Relaxed structures from a DFT study of O3 adsorbed on bare Ge(100), with buckled dimers (p(2×2))

They can include metastable forms and reference structures, such as a clean host or a free molecule. Learned potentials proposed many of the starting structures, and made any amorphous part.

A slab (Ge56H16O3), relaxed in r2SCAN+rVV10 with the first 32 atoms held:
75
Lattice="11.3135 0 0 0 11.3135 0 0 0 27" pbc="T T F"
H 3.683 0.842 5.007
H 9.322 0.855 5
H 4.815 1.974 5.007
H 10.459 1.992 5
H 0.855 3.665 5
H 6.498 3.683 5.007
H 1.992 4.802 5
H 7.63 4.815 5.007
H 3.665 6.511 5
H 9.34 6.498 5.007
H 4.802 7.649 5
H 10.472 7.63 5.007
H 0.842 9.34 5.007
H 6.511 9.322 5
H 1.974 10.472 5.007
H 7.649 10.459 5
Ge 2.828 0 5.938
Ge 8.485 0 5.938
Ge 0 2.828 5.938
Ge 5.657 2.828 5.938
Ge 2.828 5.657 5.938
Ge 8.485 5.657 5.938
Ge 0 8.485 5.938
Ge 5.657 8.485 5.938
Ge 1.414 1.414 7.353
Ge 7.071 1.414 7.353
Ge 4.243 4.243 7.353
Ge 9.899 4.243 7.353
Ge 1.414 7.071 7.353
Ge 7.071 7.071 7.353
Ge 4.243 9.899 7.353
Ge 9.899 9.899 7.353
Ge 0.017 5.641 8.749
Ge 2.87 8.451 8.743
Ge 11.302 0.004 8.764
Ge 8.505 2.795 8.783
Ge 2.792 2.871 8.77
Ge 5.65 5.652 8.769
Ge 8.443 8.536 8.764
Ge 5.661 11.31 8.766
Ge 4.19 1.4 10.103
Ge 9.867 7.065 10.061
Ge 1.416 9.849 10.075
Ge 7.016 4.165 10.153
Ge 4.29 7.091 10.221
Ge 9.94 1.42 10.256
Ge 1.399 4.272 10.256
Ge 7.081 9.963 10.263
Ge 8.494 5.613 11.442
Ge 11.28 8.459 11.474
Ge 2.811 11.248 11.473
Ge 5.529 2.772 11.601
Ge 2.81 5.75 11.65
Ge 8.501 0.064 11.744
Ge 0.025 2.841 11.739
Ge 5.702 8.489 11.712
Ge 4.369 4.45 12.994
Ge 7.415 7.218 12.951
Ge 9.897 9.802 13.032
Ge 4.18 9.905 13.037
Ge 1.581 1.419 13.063
Ge 9.796 4.271 13.064
Ge 1.515 7.278 13.079
Ge 7.181 1.64 13.161
Ge 5.047 0.73 13.837
Ge 10.684 6.424 13.82
Ge 0.752 10.594 13.812
Ge 6.405 5.227 14.097
O 3.578 3.774 14.44
Ge 8.989 8.106 14.663
Ge 2.51 8.945 14.676
Ge 8.134 3.402 14.763
Ge 3.195 2.098 14.973
O 4.289 6.527 15.168
O 5.547 6.223 15.437
